Relaxed structures: P-3m1 Ag2BaS2(0001) on F-43m SiGe(110)

5 cells of Ag2BaS2(0001) on 4 of SiGe(110), with [1-100] along [1-10]; the film is strained by +3.8% and +1.7% in the plane and −2.3% along its normal. The learned potential PET-MAD placed the film on the substrate, for up to three pairs of terminations. DFT then relaxed up to 6 Å on each side of the interface, with the rest of the substrate held and the rest of the film rigid, and the same atoms of each slab alone.

The interface (40 Ag, 20 Ba, 48 Ge, 8 H, 40 S and 48 Si atoms), relaxed in r2SCAN+rVV10:
204
Lattice="-7.8213 0 0 -3.9106 -11.061 0 0 0 64.8" pbc="T T F"
H -7.808 -10.541 6.893
H -3.897 -10.541 6.893
H -9.77 -7.421 6.863
H -5.859 -7.421 6.863
H -7.808 -5.011 6.893
H -3.897 -5.011 6.893
H -5.859 -1.89 6.863
H -1.949 -1.89 6.863
Si -7.814 -9.662 8.1
Si -3.903 -9.662 8.1
Ge -9.769 -8.313 8.115
Ge -5.858 -8.313 8.115
Si -7.814 -4.132 8.1
Si -3.903 -4.132 8.1
Ge -5.858 -2.783 8.115
Ge -1.948 -2.783 8.115
Ge -11.725 -11.059 10.035
Ge -7.814 -11.059 10.035
Si -9.771 -6.908 10.034
Si -5.86 -6.908 10.034
Ge -7.814 -5.528 10.035
Ge -3.903 -5.528 10.035
Si -5.86 -1.377 10.034
Si -1.95 -1.377 10.034
Si -7.819 -9.677 11.988
Si -3.908 -9.677 11.988
Ge -9.773 -8.294 11.99
Ge -5.862 -8.294 11.99
Si -7.819 -4.147 11.988
Si -3.908 -4.147 11.988
Ge -5.862 -2.764 11.99
Ge -1.952 -2.764 11.99
Si -9.777 -6.913 13.944
Si -5.866 -6.913 13.944
Ge -7.821 -5.53 13.944
Ge -3.911 -5.53 13.944
Si -5.866 -1.383 13.944
Si -1.955 -1.383 13.944
Ge -3.911 0 13.944
Ge 0 0 13.944
Si -7.821 -9.678 15.899
Si -3.911 -9.678 15.899
Ge -9.777 -8.296 15.899
Ge -5.866 -8.296 15.899
Si -7.821 -4.148 15.899
Si -3.911 -4.148 15.899
Ge -5.866 -2.765 15.899
Ge -1.955 -2.765 15.899
Si -9.777 -6.913 17.854
Si -5.866 -6.913 17.854
Ge -7.821 -5.53 17.854
Ge -3.911 -5.53 17.854
Si -5.866 -1.383 17.854
Si -1.955 -1.383 17.854
Ge -3.911 0 17.854
Ge 0 0 17.854
Si -7.821 -9.678 19.81
Si -3.911 -9.678 19.81
Ge -9.777 -8.296 19.81
Ge -5.866 -8.296 19.81
Si -7.821 -4.148 19.81
Si -3.911 -4.148 19.81
Ge -5.866 -2.765 19.81
Ge -1.955 -2.765 19.81
Si -9.777 -6.913 21.765
Si -5.866 -6.913 21.765
Ge -7.821 -5.53 21.765
Ge -3.911 -5.53 21.765
Si -5.866 -1.383 21.765
Si -1.955 -1.383 21.765
Ge -3.911 0 21.765
Ge 0 0 21.765
Si -7.821 -9.678 23.72
Si -3.911 -9.678 23.72
Ge -9.777 -8.296 23.72
Ge -5.866 -8.296 23.72
Si -7.821 -4.148 23.72
Si -3.911 -4.148 23.72
Ge -5.866 -2.765 23.72
Ge -1.955 -2.765 23.72
Si -9.774 -6.865 25.64
Ge -7.841 -0.059 25.646
Ge -3.902 -0.054 25.629
Si -5.858 -6.862 25.686
Ge -7.823 -5.471 25.726
Ge -3.898 -5.466 25.712
Si -5.867 -1.421 25.7
Si -1.966 -1.445 25.746
Si -7.827 -9.729 27.539
Si -3.914 -9.707 27.547
Ge -9.782 -8.365 27.473
Ge -5.889 -8.33 27.586
Si -7.847 -4.074 27.746
Ge -5.828 -2.757 27.737
Si -3.876 -4.172 27.751
Ge -1.964 -2.659 27.876
Ge -7.972 -5.831 29.351
Si -9.959 -7.152 29.503
Si -5.901 -6.908 29.521
Si -5.854 -1.137 29.514
Ge -7.803 -10.879 29.634
Ge -3.812 -10.712 29.724
Ge -3.921 -5.578 29.696
Si -1.866 -1.116 29.873
Ag -7.079 -8.929 31.018
Ag -10 -8.955 31.16
Ag -3.178 -4.177 31.683
Ag -7.031 -6.159 31.808
Ag -6.664 -1.87 31.761
S -1.738 -2.024 31.875
S -9.508 -6.209 32.696
S -5.724 -4.004 32.684
S -9.709 -10.708 32.878
S -5.782 -8.229 32.935
Ba -4.493 -10.578 34.363
Ba -8.287 -3.975 34.419
Ba -4.381 -1.785 34.423
Ba -8.37 -8.407 34.539
Ba -4.336 -6.144 34.465
S -7.011 -10.643 36.246
S -3.159 -8.422 36.25
S -7.007 -6.136 36.244
S -3.043 -3.936 36.239
S -6.992 -1.736 36.191
Ag -9.599 -10.595 37.09
Ag -5.688 -8.383 37.09
Ag -9.599 -6.171 37.09
Ag -5.688 -3.958 37.09
Ag -1.777 -1.746 37.09
Ag -7.014 -10.595 38.849
Ag -3.104 -8.383 38.849
Ag -7.014 -6.171 38.849
Ag -3.104 -3.959 38.849
Ag -7.014 -1.747 38.849
S -9.618 -10.593 39.7
S -5.707 -8.381 39.7
S -9.618 -6.169 39.7
S -5.707 -3.957 39.7
S -1.797 -1.744 39.7
Ba -4.393 -10.594 41.489
Ba -8.304 -8.382 41.489
Ba -4.393 -6.17 41.489
Ba -8.304 -3.957 41.489
Ba -4.393 -1.745 41.489
S -6.991 -10.593 43.276
S -3.08 -8.381 43.276
S -6.991 -6.169 43.276
S -3.08 -3.957 43.276
S -6.991 -1.744 43.276
Ag -9.599 -10.595 44.125
Ag -5.688 -8.383 44.125
Ag -9.599 -6.171 44.125
Ag -5.688 -3.958 44.125
Ag -1.777 -1.746 44.125
Ag -7.014 -10.595 45.885
Ag -3.104 -8.383 45.885
Ag -7.014 -6.171 45.885
Ag -3.104 -3.959 45.885
Ag -7.014 -1.747 45.885
S -9.618 -10.593 46.736
S -5.707 -8.381 46.736
S -9.618 -6.169 46.736
S -5.707 -3.957 46.736
S -1.797 -1.744 46.736
Ba -4.393 -10.594 48.525
Ba -8.304 -8.382 48.525
Ba -4.393 -6.17 48.525
Ba -8.304 -3.957 48.525
Ba -4.393 -1.745 48.525
S -6.991 -10.593 50.311
S -3.08 -8.381 50.311
S -6.991 -6.169 50.311
S -3.08 -3.957 50.311
S -6.991 -1.744 50.311
Ag -9.599 -10.595 51.161
Ag -5.688 -8.383 51.161
Ag -9.599 -6.171 51.161
Ag -5.688 -3.958 51.161
Ag -1.777 -1.746 51.161
Ag -7.014 -10.595 52.92
Ag -3.104 -8.383 52.92
Ag -7.014 -6.171 52.92
Ag -3.104 -3.959 52.92
Ag -7.014 -1.747 52.92
S -9.606 -10.595 53.787
S -5.695 -8.383 53.787
S -9.606 -6.171 53.787
S -5.695 -3.959 53.787
S -1.785 -1.746 53.787
Ba -4.375 -10.595 55.579
Ba -8.286 -8.383 55.579
Ba -4.375 -6.17 55.579
Ba -8.286 -3.958 55.579
Ba -4.375 -1.746 55.579
S -6.981 -10.596 57.458
S -3.07 -8.383 57.458
S -6.981 -6.171 57.458
S -3.07 -3.959 57.458
S -6.981 -1.747 57.458
Ag -9.581 -10.595 57.892
Ag -5.67 -8.383 57.892
Ag -9.581 -6.171 57.892
Ag -5.67 -3.959 57.892
Ag -1.76 -1.747 57.892

The strained slab of P-3m1 Ag2BaS2(0001) alone (40 Ag, 20 Ba and 40 S atoms), relaxed in r2SCAN+rVV10:
100
Lattice="-7.8213 0 0 -3.9106 -11.061 0 0 0 40.32" pbc="T T F"
Ag -7.021 -10.562 7.272
Ag -3.11 -8.349 7.272
Ag -7.021 -6.137 7.272
Ag -3.11 -3.925 7.272
Ag -7.021 -1.713 7.272
S -9.617 -10.559 7.708
S -5.706 -8.347 7.708
S -9.617 -6.135 7.708
S -5.706 -3.923 7.708
S -1.795 -1.711 7.708
Ba -4.401 -10.56 9.587
Ba -8.312 -8.348 9.587
Ba -4.401 -6.135 9.587
Ba -8.312 -3.923 9.587
Ba -4.401 -1.711 9.587
S -6.991 -10.56 11.38
S -3.081 -8.348 11.38
S -6.991 -6.136 11.38
S -3.081 -3.924 11.38
S -6.991 -1.711 11.38
Ag -9.594 -10.561 12.246
Ag -5.683 -8.348 12.246
Ag -9.594 -6.136 12.246
Ag -5.683 -3.924 12.246
Ag -1.772 -1.712 12.246
Ag -7.009 -10.561 14.005
Ag -3.098 -8.349 14.005
Ag -7.009 -6.137 14.005
Ag -3.098 -3.925 14.005
Ag -7.009 -1.712 14.005
S -9.613 -10.559 14.856
S -5.702 -8.347 14.856
S -9.613 -6.135 14.856
S -5.702 -3.922 14.856
S -1.791 -1.71 14.856
Ba -4.388 -10.559 16.645
Ba -8.299 -8.347 16.645
Ba -4.388 -6.135 16.645
Ba -8.299 -3.923 16.645
Ba -4.388 -1.711 16.645
S -6.986 -10.559 18.431
S -3.075 -8.347 18.431
S -6.986 -6.134 18.431
S -3.075 -3.922 18.431
S -6.986 -1.71 18.431
Ag -9.594 -10.561 19.281
Ag -5.683 -8.348 19.281
Ag -9.594 -6.136 19.281
Ag -5.683 -3.924 19.281
Ag -1.772 -1.712 19.281
Ag -7.009 -10.561 21.04
Ag -3.098 -8.349 21.04
Ag -7.009 -6.137 21.04
Ag -3.098 -3.925 21.04
Ag -7.009 -1.712 21.04
S -9.613 -10.559 21.891
S -5.702 -8.347 21.891
S -9.613 -6.135 21.891
S -5.702 -3.922 21.891
S -1.791 -1.71 21.891
Ba -4.388 -10.559 23.68
Ba -8.299 -8.347 23.68
Ba -4.388 -6.135 23.68
Ba -8.299 -3.923 23.68
Ba -4.388 -1.711 23.68
S -6.986 -10.559 25.467
S -3.075 -8.347 25.467
S -6.986 -6.134 25.467
S -3.075 -3.922 25.467
S -6.986 -1.71 25.467
Ag -9.594 -10.561 26.316
Ag -5.683 -8.348 26.316
Ag -9.594 -6.136 26.316
Ag -5.683 -3.924 26.316
Ag -1.772 -1.712 26.316
Ag -7.009 -10.561 28.076
Ag -3.098 -8.349 28.076
Ag -7.009 -6.137 28.076
Ag -3.098 -3.925 28.076
Ag -7.009 -1.712 28.076
S -9.601 -10.561 28.942
S -5.69 -8.349 28.942
S -9.601 -6.136 28.942
S -5.69 -3.924 28.942
S -1.78 -1.712 28.942
Ba -4.37 -10.56 30.735
Ba -8.281 -8.348 30.735
Ba -4.37 -6.136 30.735
Ba -8.281 -3.924 30.735
Ba -4.37 -1.712 30.735
S -6.976 -10.561 32.614
S -3.065 -8.349 32.614
S -6.976 -6.137 32.614
S -3.065 -3.925 32.614
S -6.976 -1.712 32.614
Ag -9.576 -10.561 33.048
Ag -5.665 -8.349 33.048
Ag -9.576 -6.137 33.048
Ag -5.665 -3.925 33.048
Ag -1.754 -1.712 33.048
